Relaxed crystal structures

Cu32MgCd15O64 (I-4), relaxed in r2SCAN+U:
{"group": "I-4", "cell": {"a": 11.262, "c": 18.72}, "sites": [["Cu", "8g", 0.0001, 0.3749, 0.3125], ["Cu", "8g", 0.0014, 0.1238, 0.813], ["Cu", "8g", 0.0013, 0.3745, 0.8128], ["Cu", "8g", 0.0007, 0.8752, 0.3124], ["Cu", "8g", 0.1221, 0.7558, 0.9381], ["Cu", "8g", 0.1235, 0.2488, 0.9379], ["Cu", "8g", 0.1253, 0.7495, 0.4375], ["Cu", "8g", 0.1266, 0.2497, 0.4372], ["Mg", "2a", 0, 0, 0], ["Cd", "2b", 0, 0, 0.5], ["Cd", "4f", 0, 0.5, 0.5001], ["Cd", "8g", 0.0006, 0.7511, 0.1247], ["Cd", "8g", 0.0023, 0.251, 0.6246], ["Cd", "8g", 0.2488, 0.7508, 0.7502], ["O", "8g", 0.0666, 0.8956, 0.9014], ["O", "8g", 0.0698, 0.139, 0.2244], ["O", "8g", 0.0697, 0.6406, 0.725], ["O", "8g", 0.0713, 0.1412, 0.7249], ["O", "8g", 0.0715, 0.3897, 0.4003], ["O", "8g", 0.0708, 0.6402, 0.2248], ["O", "8g", 0.0712, 0.8898, 0.4003], ["O", "8g", 0.0729, 0.3906, 0.9004], ["O", "8g", 0.1051, 0.8323, 0.0243], ["O", "8g", 0.109, 0.3201, 0.0257], ["O", "8g", 0.1094, 0.8197, 0.5254], ["O", "8g", 0.1154, 0.3221, 0.5247], ["O", "8g", 0.1375, 0.6829, 0.8505], ["O", "8g", 0.1397, 0.1781, 0.3496], ["O", "8g", 0.1403, 0.679, 0.3497], ["O", "8g", 0.141, 0.18, 0.8498]]}

Cu32Cd15FeO64 (I-4), relaxed in r2SCAN+U:
{"group": "I-4", "cell": {"a": 11.246, "c": 18.732}, "sites": [["Cu", "8g", 0, 0.3748, 0.1875], ["Cu", "8g", 0.0013, 0.1246, 0.1876], ["Cu", "8g", 0.0023, 0.6258, 0.6871], ["Cu", "8g", 0.0032, 0.8775, 0.6868], ["Cu", "8g", 0.1204, 0.2407, 0.5615], ["Cu", "8g", 0.1224, 0.7516, 0.562], ["Cu", "8g", 0.1256, 0.251, 0.0625], ["Cu", "8g", 0.1274, 0.7507, 0.0629], ["Cd", "2a", 0, 0, 0], ["Cd", "4f", 0, 0.5, 0], ["Cd", "8g", 0.0008, 0.25, 0.3744], ["Cd", "8g", 0.0038, 0.7485, 0.8757], ["Cd", "8g", 0.2476, 0.2486, 0.7497], ["Fe", "2b", 0, 0, 0.5], ["O", "8g", 0.0641, 0.0998, 0.5974], ["O", "8g", 0.0688, 0.3589, 0.7749], ["O", "8g", 0.069, 0.8621, 0.2759], ["O", "8g", 0.0713, 0.3598, 0.2751], ["O", "8g", 0.0716, 0.1102, 0.0996], ["O", "8g", 0.0715, 0.6105, 0.0996], ["O", "8g", 0.0717, 0.8578, 0.7751], ["O", "8g", 0.0742, 0.6088, 0.5994], ["O", "8g", 0.1008, 0.1596, 0.476], ["O", "8g", 0.1081, 0.6811, 0.4739], ["O", "8g", 0.1089, 0.1814, 0.9745], ["O", "8g", 0.1188, 0.677, 0.9756], ["O", "8g", 0.1357, 0.3139, 0.6492], ["O", "8g", 0.1395, 0.8226, 0.1506], ["O", "8g", 0.1409, 0.321, 0.1504], ["O", "8g", 0.1424, 0.8195, 0.6503]]}

Cu32Cd15PtO64 (C2), relaxed in r2SCAN+U:
{"group": "C2", "cell": {"a": 15.88, "b": 18.863, "c": 11.221, "beta": 134.88}, "sites": [["Cu", "4c", 0.0005, 0, 0.1249], ["Cu", "4c", 0.0002, 0.4963, 0.3751], ["Cu", "4c", 0.0011, 0.0009, 0.6264], ["Cu", "4c", 0.0009, 0.5016, 0.1265], ["Cu", "4c", 0.1166, 0.625, 0.3739], ["Cu", "4c", 0.1217, 0.6246, 0.862], ["Cu", "4c", 0.1219, 0.8767, 0.6247], ["Cu", "4c", 0.1252, 0.3724, 0.6249], ["Cu", "4c", 0.1246, 0.3763, 0.1232], ["Cu", "4c", 0.1257, 0.1235, 0.3762], ["Cu", "4c", 0.126, 0.1255, 0.8782], ["Cu", "4c", 0.1263, 0.8751, 0.1272], ["Cu", "4c", 0.2457, 0.7476, 0.6232], ["Cu", "4c", 0.2483, 0.7488, 0.3756], ["Cu", "4c", 0.2485, 0.7508, 0.8691], ["Cu", "4c", 0.2497, 0.7504, 0.1217], ["Cd", "2a", 0, 0.1872, 0], ["Cd", "2a", 0, 0.6875, 0], ["Cd", "2b", 0, 0.1873, 0.5], ["Cd", "4c", 0.0006, 0.8158, 0.7561], ["Cd", "4c", 0.0043, 0.3112, 0.2519], ["Cd", "4c", 0.2463, 0.5614, 0.7451], ["Cd", "4c", 0.248, 0.4379, 0.9968], ["Cd", "4c", 0.2483, 0.5646, 0.2464], ["Cd", "4c", 0.2489, 0.4369, 0.4958], ["Pt", "2b", 0, 0.713, 0.5], ["O", "4c", 0.0686, 0.9135, 0.4302], ["O", "4c", 0.0703, 0.4145, 0.9284], ["O", "4c", 0.0714, 0.0884, 0.6828], ["O", "4c", 0.0714, 0.5816, 0.6786], ["O", "4c", 0.0735, 0.0863, 0.1826], ["O", "4c", 0.073, 0.4098, 0.4319], ["O", "4c", 0.0729, 0.9134, 0.9338], ["O", "4c", 0.0737, 0.5887, 0.1844], ["O", "4c", 0.0977, 0.7129, 0.7521], ["O", "4c", 0.1003, 0.7886, 0.5276], ["O", "4c", 0.1072, 0.7131, 0.2925], ["O", "4c", 0.109, 0.2886, 0.035], ["O", "4c", 0.1104, 0.7879, 0.0392], ["O", "4c", 0.1108, 0.2126, 0.7924], ["O", "4c", 0.1113, 0.285, 0.5403], ["O", "4c", 0.1118, 0.209, 0.2886], ["O", "4c", 0.1384, 0.5361, 0.4585], ["O", "4c", 0.1395, 0.464, 0.2081], ["O", "4c", 0.1394, 0.5396, 0.9581], ["O", "4c", 0.14, 0.0382, 0.9632], ["O", "4c", 0.1399, 0.4595, 0.7098], ["O", "4c", 0.1405, 0.0369, 0.4639], ["O", "4c", 0.1413, 0.9618, 0.2147], ["O", "4c", 0.1426, 0.9639, 0.7151], ["O", "4c", 0.1473, 0.6623, 0.5553], ["O", "4c", 0.1744, 0.6647, 0.0551], ["O", "4c", 0.1773, 0.3366, 0.8187], ["O", "4c", 0.1794, 0.8369, 0.3205], ["O", "4c", 0.1791, 0.8382, 0.8198], ["O", "4c", 0.1808, 0.3382, 0.3179], ["O", "4c", 0.1816, 0.1616, 0.5713], ["O", "4c", 0.1826, 0.1626, 0.0749]]}

Cu32Cd15CrO64 (C2), relaxed in r2SCAN+U:
{"group": "C2", "cell": {"a": 15.863, "b": 18.782, "c": 11.235, "beta": 134.91}, "sites": [["Cu", "4c", 0.0005, 0, 0.1262], ["Cu", "4c", 0.0011, 0.9985, 0.3763], ["Cu", "4c", 0.0025, 0.4993, 0.8767], ["Cu", "4c", 0.0035, 0.5001, 0.6258], ["Cu", "4c", 0.1203, 0.3731, 0.38], ["Cu", "4c", 0.1222, 0.3744, 0.8703], ["Cu", "4c", 0.1241, 0.1232, 0.6222], ["Cu", "4c", 0.1248, 0.1251, 0.1249], ["Cu", "4c", 0.1248, 0.6251, 0.6263], ["Cu", "4c", 0.1256, 0.6253, 0.1277], ["Cu", "4c", 0.126, 0.8743, 0.3742], ["Cu", "4c", 0.1278, 0.8752, 0.8771], ["Cu", "4c", 0.2397, 0.25, 0.8601], ["Cu", "4c", 0.2465, 0.2503, 0.6262], ["Cu", "4c", 0.2487, 0.2498, 0.123], ["Cu", "4c", 0.2499, 0.7491, 0.6217], ["Cd", "2a", 0, 0.312, 0], ["Cd", "2a", 0, 0.8121, 0], ["Cd", "2b", 0, 0.812, 0.5], ["Cd", "4c", 0.0007, 0.1869, 0.2534], ["Cd", "4c", 0.0033, 0.6886, 0.7555], ["Cd", "4c", 0.2467, 0.9389, 0.245], ["Cd", "4c", 0.2482, 0.0627, 0.9956], ["Cd", "4c", 0.2478, 0.5621, 0.4988], ["Cd", "4c", 0.2486, 0.4365, 0.253], ["Cr", "2b", 0, 0.3327, 0.5], ["O", "4c", 0.0665, 0.4106, 0.4687], ["O", "4c", 0.0692, 0.0862, 0.7079], ["O", "4c", 0.0693, 0.5869, 0.2105], ["O", "4c", 0.0713, 0.9107, 0.4606], ["O", "4c", 0.071, 0.9122, 0.9602], ["O", "4c", 0.0717, 0.0874, 0.2126], ["O", "4c", 0.0716, 0.5878, 0.7144], ["O", "4c", 0.0749, 0.4119, 0.9664], ["O", "4c", 0.099, 0.2885, 0.442], ["O", "4c", 0.1033, 0.2101, 0.6705], ["O", "4c", 0.1081, 0.2865, 0.9268], ["O", "4c", 0.11, 0.2125, 0.1823], ["O", "4c", 0.1097, 0.7129, 0.1837], ["O", "4c", 0.1104, 0.7128, 0.6823], ["O", "4c", 0.1096, 0.7865, 0.4274], ["O", "4c", 0.1197, 0.7886, 0.9437], ["O", "4c", 0.135, 0.461, 0.322], ["O", "4c", 0.1377, 0.5371, 0.5689], ["O", "4c", 0.1396, 0.0377, 0.0678], ["O", "4c", 0.1403, 0.9623, 0.8173], ["O", "4c", 0.141, 0.5376, 0.0721], ["O", "4c", 0.1412, 0.9625, 0.32], ["O", "4c", 0.1424, 0.0357, 0.5691], ["O", "4c", 0.1421, 0.4626, 0.8219], ["O", "4c", 0.1548, 0.3361, 0.7534], ["O", "4c", 0.176, 0.3362, 0.2953], ["O", "4c", 0.1775, 0.6619, 0.5379], ["O", "4c", 0.1785, 0.1622, 0.0377], ["O", "4c", 0.1804, 0.1618, 0.5395], ["O", "4c", 0.1824, 0.8383, 0.2894], ["O", "4c", 0.1817, 0.8376, 0.7905], ["O", "4c", 0.1836, 0.6635, 0.0464]]}

Cu32Cd15MnO64 (I-4), relaxed in r2SCAN+U:
{"group": "I-4", "cell": {"a": 11.269, "c": 18.725}, "sites": [["Cu", "8g", 0.0001, 0.375, 0.1875], ["Cu", "8g", 0.0012, 0.3747, 0.6873], ["Cu", "8g", 0.0006, 0.8752, 0.1876], ["Cu", "8g", 0.0016, 0.1239, 0.6871], ["Cu", "8g", 0.1226, 0.7547, 0.562], ["Cu", "8g", 0.1239, 0.2492, 0.5623], ["Cu", "8g", 0.1252, 0.7494, 0.0625], ["Cu", "8g", 0.1263, 0.2496, 0.0628], ["Cd", "2a", 0, 0, 0], ["Cd", "4f", 0, 0.5, 0.5001], ["Cd", "8g", 0.0005, 0.7507, 0.3751], ["Cd", "8g", 0.0021, 0.2508, 0.8753], ["Cd", "8g", 0.2489, 0.7507, 0.7498], ["Mn", "2b", 0, 0, 0.5], ["O", "8g", 0.0662, 0.8948, 0.5984], ["O", "8g", 0.07, 0.139, 0.2757], ["O", "8g", 0.0698, 0.6405, 0.7751], ["O", "8g", 0.0714, 0.141, 0.7752], ["O", "8g", 0.0714, 0.3897, 0.0997], ["O", "8g", 0.0709, 0.6401, 0.2752], ["O", "8g", 0.071, 0.8897, 0.0997], ["O", "8g", 0.0725, 0.3906, 0.5997], ["O", "8g", 0.1058, 0.8312, 0.4758], ["O", "8g", 0.1092, 0.3201, 0.4744], ["O", "8g", 0.1094, 0.8198, 0.9746], ["O", "8g", 0.1146, 0.3217, 0.9753], ["O", "8g", 0.1378, 0.6824, 0.6497], ["O", "8g", 0.1398, 0.1782, 0.1504], ["O", "8g", 0.1403, 0.6789, 0.1503], ["O", "8g", 0.1413, 0.1799, 0.6503]]}

Cu32Cd15CoO64 (P1), relaxed in r2SCAN+U:
{"group": "P1", "cell": {"a": 11.261, "b": 11.254, "c": 12.29, "alpha": 117.28, "beta": 117.24, "gamma": 89.92}, "sites": [["Cu", "1a", 0, 0, 0], ["Cu", "1a", 0.2458, -0.001, 0.2483], ["Cu", "1a", -0.0029, 0.2451, 0.001], ["Cu", "1a", -0.003, -0.0024, 0.2509], ["Cu", "1a", -0.0062, -0.0026, 0.4996], ["Cu", "1a", 0.2432, -0.0031, 0.7514], ["Cu", "1a", -0.0049, 0.2477, 0.5002], ["Cu", "1a", -0.0062, -0.0022, 0.7485], ["Cu", "1a", -0.0061, 0.4951, -0.0007], ["Cu", "1a", 0.2472, 0.4904, 0.2484], ["Cu", "1a", -0.0046, 0.7479, 0.0002], ["Cu", "1a", -0.0047, 0.4969, 0.25], ["Cu", "1a", -0.0049, 0.4981, 0.5001], ["Cu", "1a", 0.2447, 0.4982, 0.7503], ["Cu", "1a", -0.0048, 0.7476, 0.4995], ["Cu", "1a", -0.0051, 0.4975, 0.7503], ["Cu", "1a", 0.4936, 0.0008, 0.0015], ["Cu", "1a", 0.7444, -0.0015, 0.2498], ["Cu", "1a", 0.489, 0.2453, 0.0012], ["Cu", "1a", 0.4911, 0.0036, 0.249], ["Cu", "1a", 0.4928, -0.0018, 0.4995], ["Cu", "1a", 0.7448, -0.0009, 0.7506], ["Cu", "1a", 0.4927, 0.2491, 0.4997], ["Cu", "1a", 0.494, -0.0034, 0.7504], ["Cu", "1a", 0.4939, 0.4975, -0.0001], ["Cu", "1a", 0.7434, 0.4982, 0.2502], ["Cu", "1a", 0.4944, 0.7494, -0.0007], ["Cu", "1a", 0.4936, 0.4968, 0.2497], ["Cu", "1a", 0.4971, 0.4963, 0.4997], ["Cu", "1a", 0.7447, 0.4985, 0.7504], ["Cu", "1a", 0.4956, 0.747, 0.4993], ["Cu", "1a", 0.4946, 0.4968, 0.7497], ["Co", "1a", 0.3202, 0.1987, 0.1408], ["Cd", "1a", 0.1827, 0.3089, 0.374], ["Cd", "1a", 0.3061, 0.1841, 0.6252], ["Cd", "1a", 0.1817, 0.3087, 0.8758], ["Cd", "1a", 0.3071, 0.6854, 0.1251], ["Cd", "1a", 0.183, 0.8075, 0.3743], ["Cd", "1a", 0.3082, 0.6845, 0.6249], ["Cd", "1a", 0.183, 0.8131, 0.8763], ["Cd", "1a", 0.8072, 0.1848, 0.1247], ["Cd", "1a", 0.6832, 0.3113, 0.376], ["Cd", "1a", 0.8058, 0.1857, 0.6249], ["Cd", "1a", 0.6802, 0.3095, 0.876], ["Cd", "1a", 0.8073, 0.6851, 0.1249], ["Cd", "1a", 0.6808, 0.8125, 0.3739], ["Cd", "1a", 0.8084, 0.6868, 0.6256], ["Cd", "1a", 0.6847, 0.8119, 0.8763], ["O", "1a", 0.341, 0.3875, 0.322], ["O", "1a", 0.1645, 0.1044, 0.1711], ["O", "1a", 0.1794, 0.326, 0.0773], ["O", "1a", 0.3157, 0.1561, 0.4244], ["O", "1a", 0.4734, 0.181, 0.3231], ["O", "1a", 0.0135, 0.3194, 0.1766], ["O", "1a", 0.3907, 0.4797, 0.0741], ["O", "1a", 0.0979, 0.0135, 0.426], ["O", "1a", 0.3356, 0.3949, 0.8248], ["O", "1a", 0.1519, 0.0996, 0.6759], ["O", "1a", 0.1723, 0.3394, 0.575], ["O", "1a", 0.3124, 0.1544, 0.9282], ["O", "1a", 0.4741, 0.1733, 0.8261], ["O", "1a", 0.0115, 0.3199, 0.6754], ["O", "1a", 0.393, 0.4795, 0.5736], ["O", "1a", 0.0995, 0.0161, 0.9233], ["O", "1a", 0.3338, 0.8948, 0.3243], ["O", "1a", 0.1538, 0.5932, 0.1738], ["O", "1a", 0.1726, 0.8393, 0.0736], ["O", "1a", 0.3193, 0.6511, 0.4234], ["O", "1a", 0.4801, 0.676, 0.3244], ["O", "1a", 0.0132, 0.8197, 0.1758], ["O", "1a", 0.388, 0.9965, 0.0781], ["O", "1a", 0.0983, 0.5144, 0.4256], ["O", "1a", 0.3368, 0.8946, 0.8256], ["O", "1a", 0.1534, 0.601, 0.6755], ["O", "1a", 0.1732, 0.8387, 0.5753], ["O", "1a", 0.3175, 0.6576, 0.9256], ["O", "1a", 0.4785, 0.6747, 0.8241], ["O", "1a", 0.0114, 0.8203, 0.6745], ["O", "1a", 0.3914, 0.9801, 0.575], ["O", "1a", 0.0971, 0.5135, 0.9256], ["O", "1a", 0.8361, 0.3955, 0.3245], ["O", "1a", 0.6529, 0.1025, 0.1765], ["O", "1a", 0.6668, 0.3379, 0.0756], ["O", "1a", 0.8175, 0.1566, 0.4255], ["O", "1a", 0.9789, 0.1748, 0.3249], ["O", "1a", 0.4994, 0.3143, 0.1743], ["O", "1a", 0.8912, 0.4789, 0.0742], ["O", "1a", 0.5939, 0.0181, 0.424], ["O", "1a", 0.8348, 0.3949, 0.8244], ["O", "1a", 0.6516, 0.1009, 0.675], ["O", "1a", 0.6708, 0.34, 0.5745], ["O", "1a", 0.8172, 0.1584, 0.9259], ["O", "1a", 0.9769, 0.1755, 0.8246], ["O", "1a", 0.5104, 0.3188, 0.6754], ["O", "1a", 0.8925, 0.4812, 0.575], ["O", "1a", 0.5975, 0.0127, 0.9256], ["O", "1a", 0.8359, 0.8949, 0.3235], ["O", "1a", 0.652, 0.6011, 0.1754], ["O", "1a", 0.672, 0.8402, 0.0741], ["O", "1a", 0.8175, 0.6574, 0.425], ["O", "1a", 0.9786, 0.6747, 0.3241], ["O", "1a", 0.5092, 0.8259, 0.174], ["O", "1a", 0.8983, 0.9829, 0.0766], ["O", "1a", 0.5996, 0.5159, 0.4259], ["O", "1a", 0.8386, 0.8973, 0.8259], ["O", "1a", 0.6541, 0.6019, 0.6759], ["O", "1a", 0.6723, 0.8407, 0.575], ["O", "1a", 0.818, 0.6569, 0.9261], ["O", "1a", 0.978, 0.6752, 0.8246], ["O", "1a", 0.5117, 0.8194, 0.6745], ["O", "1a", 0.8896, 0.9816, 0.5732], ["O", "1a", 0.597, 0.5143, 0.9254]]}

Cu32Cd15PdO64 (P1), relaxed in r2SCAN+U:
{"group": "P1", "cell": {"a": 11.253, "b": 11.253, "c": 12.316, "alpha": 117.15, "beta": 117.19, "gamma": 90.02}, "sites": [["Cu", "1a", 0, 0, 0], ["Cu", "1a", 0.2455, -0.0005, 0.2506], ["Cu", "1a", -0.0047, 0.2431, 0.0015], ["Cu", "1a", -0.0046, -0.0031, 0.2521], ["Cu", "1a", -0.0093, -0.0047, 0.4986], ["Cu", "1a", 0.2399, -0.0074, 0.7469], ["Cu", "1a", -0.0076, 0.2461, 0.5017], ["Cu", "1a", -0.0086, -0.004, 0.7471], ["Cu", "1a", -0.0088, 0.4938, -0.0003], ["Cu", "1a", 0.2429, 0.4925, 0.2497], ["Cu", "1a", -0.0059, 0.7477, 0.0016], ["Cu", "1a", -0.008, 0.4944, 0.2501], ["Cu", "1a", -0.0072, 0.4973, 0.5019], ["Cu", "1a", 0.2425, 0.4966, 0.7519], ["Cu", "1a", -0.0082, 0.7451, 0.4983], ["Cu", "1a", -0.0069, 0.4965, 0.7517], ["Cu", "1a", 0.491, -0.0015, 0.0007], ["Cu", "1a", 0.742, -0.0026, 0.2502], ["Cu", "1a", 0.4834, 0.2419, 0.0003], ["Cu", "1a", 0.49, -0.0022, 0.2482], ["Cu", "1a", 0.4906, -0.0033, 0.5002], ["Cu", "1a", 0.7427, -0.0025, 0.7512], ["Cu", "1a", 0.4914, 0.2487, 0.5023], ["Cu", "1a", 0.4925, -0.0043, 0.7511], ["Cu", "1a", 0.4914, 0.4955, 0.0016], ["Cu", "1a", 0.7405, 0.4971, 0.2523], ["Cu", "1a", 0.4927, 0.7474, 0.0005], ["Cu", "1a", 0.4888, 0.4946, 0.2511], ["Cu", "1a", 0.496, 0.4975, 0.5048], ["Cu", "1a", 0.7433, 0.4975, 0.7523], ["Cu", "1a", 0.4934, 0.7463, 0.5005], ["Cu", "1a", 0.4934, 0.4966, 0.7528], ["Pd", "1a", 0.3234, 0.2072, 0.1673], ["Cd", "1a", 0.1778, 0.3105, 0.3804], ["Cd", "1a", 0.3045, 0.1826, 0.6271], ["Cd", "1a", 0.1795, 0.305, 0.8754], ["Cd", "1a", 0.3042, 0.6835, 0.125], ["Cd", "1a", 0.1797, 0.8066, 0.3748], ["Cd", "1a", 0.3061, 0.6841, 0.6265], ["Cd", "1a", 0.1805, 0.8118, 0.8755], ["Cd", "1a", 0.8046, 0.1838, 0.1253], ["Cd", "1a", 0.6847, 0.3113, 0.3791], ["Cd", "1a", 0.8039, 0.1841, 0.6263], ["Cd", "1a", 0.6783, 0.308, 0.8787], ["Cd", "1a", 0.8048, 0.6836, 0.1257], ["Cd", "1a", 0.6793, 0.8105, 0.3754], ["Cd", "1a", 0.8068, 0.6864, 0.6272], ["Cd", "1a", 0.6844, 0.8125, 0.879], ["O", "1a", 0.3338, 0.3913, 0.3296], ["O", "1a", 0.171, 0.1097, 0.1736], ["O", "1a", 0.179, 0.325, 0.0796], ["O", "1a", 0.3141, 0.1561, 0.4265], ["O", "1a", 0.4757, 0.1781, 0.3243], ["O", "1a", 0.0115, 0.3175, 0.1773], ["O", "1a", 0.3876, 0.4771, 0.0752], ["O", "1a", 0.0958, 0.0117, 0.4261], ["O", "1a", 0.3335, 0.3934, 0.8264], ["O", "1a", 0.1486, 0.0967, 0.6736], ["O", "1a", 0.1703, 0.3376, 0.5775], ["O", "1a", 0.307, 0.1476, 0.9199], ["O", "1a", 0.4743, 0.1729, 0.8272], ["O", "1a", 0.0082, 0.3184, 0.6762], ["O", "1a", 0.3916, 0.4808, 0.5783], ["O", "1a", 0.0966, 0.0127, 0.9197], ["O", "1a", 0.331, 0.8937, 0.3253], ["O", "1a", 0.1511, 0.5936, 0.1733], ["O", "1a", 0.1709, 0.8407, 0.075], ["O", "1a", 0.3162, 0.6518, 0.4249], ["O", "1a", 0.4779, 0.6748, 0.3256], ["O", "1a", 0.0112, 0.8193, 0.1765], ["O", "1a", 0.3862, 0.989, 0.0767], ["O", "1a", 0.0951, 0.513, 0.4262], ["O", "1a", 0.3345, 0.8923, 0.8242], ["O", "1a", 0.1517, 0.5993, 0.6765], ["O", "1a", 0.1699, 0.834, 0.5723], ["O", "1a", 0.3153, 0.6556, 0.9262], ["O", "1a", 0.4777, 0.6742, 0.8267], ["O", "1a", 0.0092, 0.8186, 0.6734], ["O", "1a", 0.3894, 0.979, 0.576], ["O", "1a", 0.0948, 0.5111, 0.9258], ["O", "1a", 0.8335, 0.3945, 0.3269], ["O", "1a", 0.6497, 0.1011, 0.1767], ["O", "1a", 0.6632, 0.3366, 0.0799], ["O", "1a", 0.8143, 0.155, 0.4259], ["O", "1a", 0.9767, 0.174, 0.3267], ["O", "1a", 0.4842, 0.3074, 0.1736], ["O", "1a", 0.8887, 0.4767, 0.0747], ["O", "1a", 0.5918, 0.0163, 0.4247], ["O", "1a", 0.8322, 0.3932, 0.8256], ["O", "1a", 0.6493, 0.0993, 0.6754], ["O", "1a", 0.6692, 0.3393, 0.5764], ["O", "1a", 0.815, 0.1568, 0.9262], ["O", "1a", 0.9748, 0.1738, 0.825], ["O", "1a", 0.5091, 0.3186, 0.6773], ["O", "1a", 0.8906, 0.4813, 0.5774], ["O", "1a", 0.5957, 0.0117, 0.9261], ["O", "1a", 0.8329, 0.8932, 0.3232], ["O", "1a", 0.6491, 0.5992, 0.1767], ["O", "1a", 0.6702, 0.8395, 0.0751], ["O", "1a", 0.8143, 0.6563, 0.4262], ["O", "1a", 0.974, 0.6715, 0.3228], ["O", "1a", 0.507, 0.8211, 0.1745], ["O", "1a", 0.8997, 0.9849, 0.0795], ["O", "1a", 0.5961, 0.5135, 0.4271], ["O", "1a", 0.8366, 0.8959, 0.827], ["O", "1a", 0.6538, 0.6019, 0.6789], ["O", "1a", 0.6705, 0.8392, 0.5761], ["O", "1a", 0.8167, 0.6555, 0.9276], ["O", "1a", 0.9772, 0.6744, 0.8265], ["O", "1a", 0.51, 0.8182, 0.6756], ["O", "1a", 0.8867, 0.9806, 0.5727], ["O", "1a", 0.5952, 0.5126, 0.9275]]}

Cu32Cd15ZnO64 (I-4), relaxed in r2SCAN+U:
{"group": "I-4", "cell": {"a": 11.259, "c": 18.727}, "sites": [["Cu", "8g", 0.0002, 0.375, 0.1875], ["Cu", "8g", 0.0013, 0.3745, 0.6872], ["Cu", "8g", 0.0007, 0.8752, 0.1875], ["Cu", "8g", 0.0016, 0.1238, 0.6873], ["Cu", "8g", 0.1221, 0.756, 0.562], ["Cu", "8g", 0.1231, 0.2485, 0.562], ["Cu", "8g", 0.1252, 0.7493, 0.0625], ["Cu", "8g", 0.1268, 0.2496, 0.0628], ["Cd", "2a", 0, 0, 0], ["Cd", "4f", 0, 0.5, 0.5001], ["Cd", "8g", 0.0005, 0.7513, 0.3754], ["Cd", "8g", 0.0024, 0.251, 0.8755], ["Cd", "8g", 0.2488, 0.7509, 0.7498], ["Zn", "2b", 0, 0, 0.5], ["O", "8g", 0.0665, 0.8955, 0.5989], ["O", "8g", 0.0699, 0.139, 0.2755], ["O", "8g", 0.0697, 0.6405, 0.775], ["O", "8g", 0.0708, 0.6402, 0.2752], ["O", "8g", 0.0712, 0.8897, 0.0996], ["O", "8g", 0.0717, 0.1413, 0.7752], ["O", "8g", 0.0716, 0.3897, 0.0997], ["O", "8g", 0.0729, 0.3904, 0.5996], ["O", "8g", 0.1046, 0.833, 0.476], ["O", "8g", 0.1089, 0.32, 0.4744], ["O", "8g", 0.1093, 0.8195, 0.9746], ["O", "8g", 0.1157, 0.3221, 0.9754], ["O", "8g", 0.1376, 0.6829, 0.6495], ["O", "8g", 0.1399, 0.178, 0.1504], ["O", "8g", 0.1403, 0.6788, 0.1502], ["O", "8g", 0.1412, 0.1798, 0.6501]]}
